Relaxed crystal structures

Cd2BP5 (I-4), relaxed in PBE:
{"group": "I-4", "cell": {"a": 5.594, "c": 9.759}, "sites": [["Cd", "2a", 0, 0, 0], ["Cd", "2c", 0, 0.5, 0.25], ["B", "2b", 0, 0, 0.5], ["P", "2d", 0, 0.5, 0.75], ["P", "8g", 0.3182, 0.2662, 0.1154]]}

Mg2CdP2 (P3m1), relaxed in PBE:
{"group": "P3m1", "cell": {"a": 4.183, "c": 6.685}, "sites": [["Mg", "1a", 0, 0, 0], ["Cd", "1b", "1/3", "2/3", 0.6326], ["Mg", "1c", "2/3", "1/3", 0.3554], ["P", "1b", "1/3", "2/3", 0.2248], ["P", "1c", "2/3", "1/3", 0.7747]]}

CdP2 (I4122), relaxed in PBE:
{"group": "I4_122", "cell": {"a": 7.814, "c": 4.505}, "sites": [["Cd", "4b", 0, 0, 0.5], ["P", "8f", 0.077, 0.25, 0.125]]}

BeCdP2Se (P21/c), relaxed in PBE:
{"group": "P2_1/c", "cell": {"a": 5.572, "b": 5.485, "c": 13.749, "beta": 101.06}, "sites": [["Cd", "4e", 0.045, 0.6076, 0.8579], ["Be", "4e", 0.5575, 0.1336, 0.855], ["Se", "4e", 0.6901, 0.3718, 0.7434], ["P", "4e", 0.8303, 0.9054, 0.9532], ["P", "4e", 0.3722, 0.3416, 0.9575]]}

CaBeCdP2 (P21/m), relaxed in PBE:
{"group": "P2_1/m", "cell": {"a": 6.994, "b": 4.049, "c": 6.838, "beta": 90.21}, "sites": [["Ca", "2e", 0.2415, 0.25, 0.0142], ["Cd", "2e", 0.5829, 0.25, 0.6432], ["Be", "2e", 0.9169, 0.25, 0.3786], ["P", "2e", 0.6202, 0.25, 0.2447], ["P", "2e", 0.9447, 0.25, 0.7133]]}

BeP2 (I41/amd), relaxed in PBE:
{"group": "I4_1/amd", "origin": 1, "cell": {"a": 3.564, "c": 14.924}, "sites": [["Be", "4a", 0, 0, 0], ["P", "8e", 0, 0, 0.3278]]}
